Relaxed structures: F-43m NbRuSb(100) on F-43m InP(100)

2 cells of NbRuSb(100) on 2 of InP(100), with [001] along [001]; the film is strained by −4.3% and −4.3% in the plane and +4.3% along its normal. The learned potential PET-MAD placed the film on the substrate, for up to three pairs of terminations. DFT then relaxed up to 6 Å on each side of the interface, with the rest of the substrate held and the rest of the film rigid, and the same atoms of each slab alone.

The interface (16 In, 16 Nb, 16 P, 16 Ru and 16 Sb atoms), relaxed in r2SCAN+rVV10:
80
Lattice="4.162 4.162 0 -4.162 4.162 0 0 0 61.44" pbc="T T F"
In -0.001 0.005 6.903
P 0.001 2.387 7.11
P 0.001 5.946 7.108
In -2.08 6.242 8.663
In 2.078 6.242 8.664
P -2.088 4.161 10.151
P 2.088 4.16 10.152
In 0 0 11.615
In 0 4.162 11.615
P 0 2.081 13.086
P 0 6.243 13.086
In -2.081 2.081 14.558
In 2.081 2.081 14.558
P -2.081 4.162 16.029
P 2.081 4.162 16.029
In 0 0 17.501
In 0 4.162 17.501
P 0 2.081 18.972
P 0 6.243 18.972
In -2.081 2.081 20.444
In 2.081 2.081 20.444
P -2.081 4.162 21.915
P 2.081 4.162 21.915
In 0 0 23.387
In 0 4.162 23.387
P -0.001 2.087 24.866
P -0.001 6.236 24.866
In -2.082 6.24 26.349
In 2.08 6.24 26.349
P -2.375 4.159 27.855
P 2.372 4.159 27.854
In -0.001 4.155 28.561
Ru -0.001 8.32 29.361
Nb -2.014 4.157 30.747
Nb 2.011 4.157 30.747
Sb -0.001 2.092 30.805
Sb -0.001 6.222 30.804
Ru -2.082 6.237 32.412
Ru 2.08 6.237 32.412
Nb -0.001 2.081 34.007
Sb -2.083 4.156 34.006
Sb 2.081 4.156 34.006
Nb -0.001 6.23 34.007
Ru -0.001 4.156 35.61
Ru -0.001 8.318 35.61
Sb -0.003 2.074 37.213
Nb -2.081 4.156 37.215
Nb 2.081 4.156 37.215
Sb -0.003 6.236 37.213
Ru -2.082 6.237 38.817
Ru 2.08 6.237 38.817
Nb 0 2.075 40.422
Sb -2.084 4.155 40.42
Sb 2.078 4.155 40.42
Nb 0 6.237 40.422
Ru -0.001 4.156 42.023
Ru -0.001 8.318 42.023
Sb -0.003 2.074 43.626
Nb -2.081 4.156 43.628
Nb 2.081 4.156 43.628
Sb -0.003 6.236 43.626
Ru -2.082 6.237 45.23
Ru 2.08 6.237 45.23
Nb 0 2.075 46.834
Sb -2.084 4.155 46.833
Sb 2.078 4.155 46.833
Nb 0 6.237 46.834
Ru -0.001 4.156 48.436
Ru -0.001 8.318 48.436
Sb 0.001 2.078 50.009
Sb 0 6.232 50.011
Nb -2.087 4.156 50.053
Nb 2.092 4.156 50.051
Ru -2.081 6.237 51.622
Ru 2.083 6.237 51.621
Nb 0.002 2.232 53.109
Nb 0.002 6.08 53.112
Sb -2.358 4.157 53.444
Sb 2.355 4.157 53.437
Ru 0 4.162 54.551

The strained slab of F-43m NbRuSb(100) alone (16 Nb, 16 Ru and 16 Sb atoms), relaxed in r2SCAN+rVV10:
48
Lattice="4.162 4.162 0 -4.162 4.162 0 0 0 38.4" pbc="T T F"
Ru 0 8.311 6.644
Sb -0.001 2.34 7.784
Sb -0.001 5.957 7.784
Nb -2.241 4.149 8.09
Nb 2.239 4.149 8.09
Ru -2.082 6.229 9.591
Ru 2.08 6.229 9.59
Nb 0 2.072 11.154
Sb -2.08 4.148 11.205
Sb 2.078 4.148 11.205
Nb -0.001 6.224 11.154
Ru -0.001 4.147 12.786
Ru -0.001 8.309 12.786
Sb -0.002 2.065 14.389
Nb -2.08 4.147 14.391
Nb 2.082 4.147 14.391
Sb -0.002 6.227 14.389
Ru -2.082 6.228 15.992
Ru 2.08 6.228 15.992
Nb 0.001 2.066 17.597
Sb -2.083 4.146 17.595
Sb 2.079 4.146 17.595
Nb 0.001 6.228 17.597
Ru -0.001 4.147 19.199
Ru -0.001 8.309 19.199
Sb -0.002 2.065 20.802
Nb -2.08 4.147 20.804
Nb 2.082 4.147 20.804
Sb -0.002 6.227 20.802
Ru -2.082 6.228 22.405
Ru 2.08 6.228 22.405
Nb 0.001 2.066 24.01
Sb -2.083 4.146 24.009
Sb 2.079 4.146 24.009
Nb 0.001 6.228 24.01
Ru -0.001 4.147 25.612
Ru -0.001 8.309 25.612
Sb 0.002 2.07 27.185
Nb -2.087 4.147 27.229
Nb 2.093 4.147 27.227
Sb 0.001 6.224 27.186
Ru -2.08 6.229 28.798
Ru 2.084 6.229 28.797
Nb 0.003 2.223 30.285
Nb 0.003 6.072 30.288
Sb -2.358 4.148 30.62
Sb 2.356 4.149 30.613
Ru 0.001 4.153 31.727

The interface (16 In, 16 Nb, 16 P, 16 Ru and 16 Sb atoms), relaxed in r2SCAN+rVV10:
80
Lattice="4.162 4.162 0 -4.162 4.162 0 0 0 64" pbc="T T F"
P 0.004 6.188 7.26
In -1.606 6.25 9.082
In 1.603 6.253 9.092
P -2.086 4.17 10.493
P 2.081 4.167 10.49
In -0.003 0.025 11.989
In -0.002 4.137 11.984
P 0 2.081 13.453
P 0 6.243 13.453
In -2.081 2.081 14.925
In 2.081 2.081 14.925
P -2.081 4.162 16.396
P 2.081 4.162 16.396
In 0 0 17.867
In 0 4.162 17.867
P 0 2.081 19.339
P 0 6.243 19.339
In -2.081 2.081 20.811
In 2.081 2.081 20.811
P -2.081 4.162 22.282
P 2.081 4.162 22.282
In 0 0 23.753
In 0 4.162 23.753
P 0 2.081 25.225
P 0 6.243 25.225
In 2.053 2.08 26.674
In -2.054 2.08 26.75
P 2.035 4.109 28.174
P -2.127 4.214 28.174
In -0.062 4.496 29.697
In -0.061 7.985 29.698
P -0.727 2.079 30.694
Ru 1.128 6.239 31.443
Sb 1.398 4.134 32.96
Sb -2.764 4.182 32.96
Nb -0.798 6.239 32.991
Nb -0.607 2.077 33.066
Ru -0.673 4.163 34.63
Ru 3.489 4.152 34.63
Sb -0.688 2.076 36.244
Nb -2.766 4.156 36.214
Nb 1.396 4.159 36.213
Sb -0.69 6.238 36.232
Ru 1.392 2.076 37.836
Ru 1.392 6.239 37.836
Nb -0.687 2.077 39.441
Sb -2.771 4.157 39.439
Sb 1.391 4.157 39.439
Nb -0.687 6.239 39.441
Ru -0.689 4.157 41.042
Ru 3.473 4.157 41.042
Sb -0.69 2.075 42.645
Nb -2.768 4.158 42.647
Nb 1.394 4.158 42.647
Sb -0.69 6.238 42.645
Ru 1.392 2.076 44.249
Ru 1.392 6.239 44.249
Nb -0.687 2.077 45.854
Sb -2.771 4.157 45.852
Sb 1.391 4.157 45.852
Nb -0.687 6.239 45.854
Ru -0.689 4.157 47.456
Ru 3.473 4.157 47.456
Sb -0.69 2.075 49.059
Nb -2.768 4.158 49.06
Nb 1.394 4.158 49.06
Sb -0.69 6.238 49.059
Ru 1.392 2.076 50.662
Ru 1.392 6.239 50.662
Sb -2.767 4.161 52.235
Sb 1.394 4.153 52.236
Nb -0.694 2.077 52.279
Nb -0.676 6.239 52.277
Ru -0.687 4.158 53.848
Ru 3.477 4.158 53.847
Nb 1.396 4.001 55.338
Nb -2.766 4.315 55.335
Sb -0.965 2.078 55.67
Sb -0.413 6.24 55.663
Ru 1.394 2.083 56.777
